Relaxed structures: P63/mmc CrSb(10-11) on Pnma ZrPtGe(001)

2 cells of CrSb(10-11) on 2 of ZrPtGe(001), with [1-210] along [010]; the film is strained by +1.5% and −4.4% in the plane and +1.6% along its normal. The learned potential PET-MAD placed the film on the substrate, for up to three pairs of terminations. DFT then relaxed up to 6 Å on each side of the interface, with the rest of the substrate held and the rest of the film rigid, and the same atoms of each slab alone.

The interface (16 Cr, 12 Ge, 12 Pt, 16 Sb and 12 Zr atoms), relaxed in r2SCAN+rVV10:
68
Lattice="3.9774 0 0 0 13.3531 0 0 0 35.84" pbc="T T F"
Ge 0.989 1.685 6.781
Pt 0.994 5.768 6.778
Ge 0.989 8.362 6.781
Pt 0.994 12.445 6.778
Zr 2.978 3.507 7.441
Zr 2.978 10.183 7.441
Zr 2.979 0.283 8.334
Zr 2.979 6.96 8.334
Ge 0.992 4.923 9.036
Ge 0.992 11.599 9.036
Pt 0.994 2.354 9.365
Pt 0.994 9.03 9.365
Pt 2.983 4.282 10.371
Pt 2.983 10.959 10.371
Ge 2.983 1.703 10.791
Ge 2.983 8.379 10.791
Zr 0.993 6.505 11.273
Zr 0.993 13.181 11.273
Zr 0.993 3.144 12.303
Zr 0.994 9.807 12.344
Ge 2.982 5.045 12.77
Ge 2.982 11.722 12.779
Pt 2.982 0.941 13.217
Pt 2.982 7.691 13.263
Pt 0.993 5.786 14.099
Pt 0.993 12.326 14.258
Ge 0.993 1.54 14.577
Ge 0.993 8.29 14.723
Zr 2.982 3.47 15.059
Zr 2.982 10.208 15.132
Zr 2.982 0.229 16.282
Ge 0.993 4.854 16.319
Zr 2.982 6.854 16.297
Ge 0.994 11.598 16.67
Pt 0.994 2.271 16.965
Pt 0.992 9.021 17.128
Cr 2.982 11.001 18.111
Cr 0.996 4.414 18.616
Sb 0.995 7.037 19.033
Sb 2.984 0.149 19.287
Cr 2.983 8.799 19.491
Cr 0.995 1.958 19.615
Sb 0.994 10.606 19.948
Sb 2.984 3.708 20.154
Cr 2.983 6.361 21.023
Cr 0.995 13.038 21.172
Sb 2.983 8.806 22.345
Sb 0.995 2.131 22.431
Cr 0.995 10.659 22.706
Cr 2.983 3.986 22.791
Sb 0.995 5.886 22.924
Sb 2.983 12.521 22.989
Cr 2.983 1.621 24.214
Cr 0.995 8.298 24.214
Sb 2.983 4.125 25.49
Sb 0.995 10.802 25.49
Cr 0.995 5.962 25.745
Cr 2.983 12.638 25.745
Sb 0.995 1.121 26.001
Sb 2.983 7.798 26.001
Cr 0.995 3.626 27.277
Cr 2.983 10.302 27.277
Sb 0.995 6.13 28.552
Sb 2.983 12.807 28.552
Cr 0.995 1.29 28.808
Cr 2.983 7.966 28.808
Sb 2.983 3.126 29.063
Sb 0.995 9.803 29.063

The strained slab of P63/mmc CrSb(10-11) alone (16 Cr and 16 Sb atoms), relaxed in r2SCAN+rVV10:
32
Lattice="3.9774 0 0 0 13.3531 0 0 0 24" pbc="T T F"
Cr 0.995 4.491 6.634
Cr 2.983 11.168 6.634
Sb 2.983 0.273 7.665
Sb 0.995 6.95 7.665
Cr 0.995 2.066 8.123
Cr 2.983 8.742 8.123
Sb 2.983 3.9 8.357
Sb 0.995 10.577 8.357
Cr 2.983 6.377 9.522
Cr 0.995 13.054 9.522
Sb 0.995 2.12 10.873
Sb 2.983 8.797 10.873
Cr 2.983 3.989 11.115
Cr 0.995 10.665 11.115
Sb 0.995 5.862 11.378
Sb 2.983 12.539 11.378
Cr 2.983 1.624 12.638
Cr 0.995 8.3 12.638
Sb 2.983 4.128 13.914
Sb 0.995 10.805 13.914
Cr 0.995 5.965 14.169
Cr 2.983 12.641 14.169
Sb 0.995 1.124 14.424
Sb 2.983 7.801 14.424
Cr 0.995 3.629 15.7
Cr 2.983 10.305 15.7
Sb 0.995 6.133 16.976
Sb 2.983 12.81 16.976
Cr 0.995 1.293 17.231
Cr 2.983 7.969 17.231
Sb 2.983 3.129 17.486
Sb 0.995 9.806 17.486

The interface (16 Cr, 12 Ge, 12 Pt, 16 Sb and 12 Zr atoms), relaxed in r2SCAN+rVV10:
68
Lattice="3.9774 0 0 0 13.3531 0 0 0 35.84" pbc="T T F"
Pt 2.984 0.665 6.749
Pt 2.984 7.341 6.749
Ge 0.994 1.848 7.355
Ge 0.994 8.525 7.355
Pt 0.995 5.584 7.552
Pt 0.995 12.261 7.552
Zr 2.984 3.595 8.136
Zr 2.984 10.271 8.136
Zr 2.981 0.109 9.288
Zr 2.981 6.786 9.288
Ge 0.995 4.817 9.859
Ge 0.995 11.493 9.859
Pt 0.998 2.219 9.994
Pt 0.998 8.895 9.994
Pt 2.985 4.268 11.191
Pt 2.985 10.945 11.191
Ge 2.985 1.726 11.578
Ge 2.985 8.402 11.578
Zr 0.995 6.5 12.079
Zr 0.995 13.159 12.091
Zr 0.996 3.079 13.126
Zr 0.996 9.745 13.184
Ge 2.984 5.008 13.552
Ge 2.984 11.718 13.572
Pt 2.983 0.945 14.029
Pt 2.983 7.692 14.044
Pt 0.995 5.657 14.873
Pt 0.995 12.363 15.06
Ge 0.995 1.572 15.556
Zr 2.984 3.441 15.848
Ge 0.995 8.27 15.753
Zr 2.984 10.213 15.824
Zr 2.984 6.632 16.765
Zr 2.984 0.145 16.954
Ge 0.995 4.761 17.251
Ge 0.995 11.216 17.43
Cr 0.995 2.383 18.045
Cr 2.984 9.133 18.434
Sb 0.995 0.056 19.367
Cr 2.984 11.519 19.495
Sb 2.984 6.724 19.669
Cr 0.995 4.872 19.79
Sb 2.984 2.955 19.931
Sb 0.995 9.724 20.236
Cr 2.984 0.533 21.286
Cr 0.995 7.225 21.425
Sb 0.995 4.704 22.539
Sb 2.984 11.415 22.485
Cr 2.983 2.872 22.812
Cr 0.995 9.593 22.916
Sb 0.995 1.01 23.135
Sb 2.984 7.728 23.203
Cr 2.983 5.24 24.37
Cr 0.995 11.916 24.37
Sb 2.983 2.735 25.646
Sb 0.995 9.412 25.646
Cr 0.995 0.899 25.901
Cr 2.983 7.576 25.901
Sb 0.995 5.74 26.156
Sb 2.983 12.416 26.156
Cr 0.995 3.235 27.432
Cr 2.983 9.912 27.432
Sb 0.995 0.731 28.708
Sb 2.983 7.407 28.708
Cr 0.995 5.571 28.963
Cr 2.983 12.248 28.963
Sb 2.983 3.735 29.218
Sb 0.995 10.411 29.218

The interface (16 Cr, 12 Ge, 12 Pt, 16 Sb and 12 Zr atoms), relaxed in r2SCAN+rVV10:
68
Lattice="3.9774 0 0 0 13.3531 0 0 0 35.84" pbc="T T F"
Ge 0.993 1.614 6.662
Ge 0.993 8.29 6.662
Zr 2.977 3.359 7.314
Zr 2.977 10.036 7.314
Zr 2.98 0.261 8.103
Zr 2.98 6.937 8.103
Ge 0.991 5.024 8.397
Ge 0.991 11.701 8.397
Pt 0.995 2.379 9.178
Pt 0.995 9.056 9.178
Pt 2.983 4.326 10.035
Pt 2.983 11.002 10.035
Ge 2.983 1.68 10.504
Ge 2.983 8.357 10.504
Zr 0.993 6.441 10.908
Zr 0.993 13.118 10.908
Zr 0.994 3.157 11.994
Zr 0.994 9.834 11.994
Ge 2.997 5.044 12.466
Ge 2.968 11.721 12.466
Pt 2.963 0.941 12.902
Pt 3.002 7.618 12.902
Pt 1.022 5.709 13.883
Pt 0.966 12.385 13.883
Ge 0.973 1.609 14.287
Ge 1.015 8.286 14.287
Zr 2.993 3.497 14.782
Zr 2.972 10.174 14.782
Zr 2.875 0.229 15.886
Zr 3.09 6.905 15.885
Ge 1.076 4.912 16.266
Ge 0.913 11.588 16.266
Pt 0.919 2.21 16.714
Pt 1.069 8.886 16.714
Pt 3.08 4.338 17.582
Pt 2.887 11.014 17.582
Cr 1.597 6.52 18.261
Cr 0.392 13.196 18.261
Sb 3.9 2.355 19.288
Sb 2.067 9.031 19.287
Cr 1.803 4.213 19.878
Cr 0.187 10.889 19.878
Sb 3.734 6.079 20.134
Sb 2.234 12.756 20.133
Cr 1.996 1.877 21.265
Cr 3.972 8.554 21.265
Sb 1.955 4.305 22.603
Sb 0.036 10.982 22.603
Cr 3.943 6.166 22.882
Cr 2.026 12.842 22.881
Sb 0.026 1.363 23.126
Sb 1.965 8.04 23.126
Cr 0.001 3.793 24.383
Cr 1.99 10.469 24.383
Sb 0.001 6.297 25.659
Sb 1.99 12.974 25.659
Cr 0.001 1.457 25.915
Cr 1.99 8.133 25.915
Sb 1.99 3.293 26.17
Sb 0.001 9.97 26.17
Cr 1.99 5.798 27.446
Cr 0.001 12.474 27.446
Sb 0.001 1.625 28.721
Sb 1.99 8.302 28.721
Cr 1.99 3.462 28.977
Cr 0.001 10.138 28.977
Sb 0.001 5.298 29.232
Sb 1.99 11.974 29.232
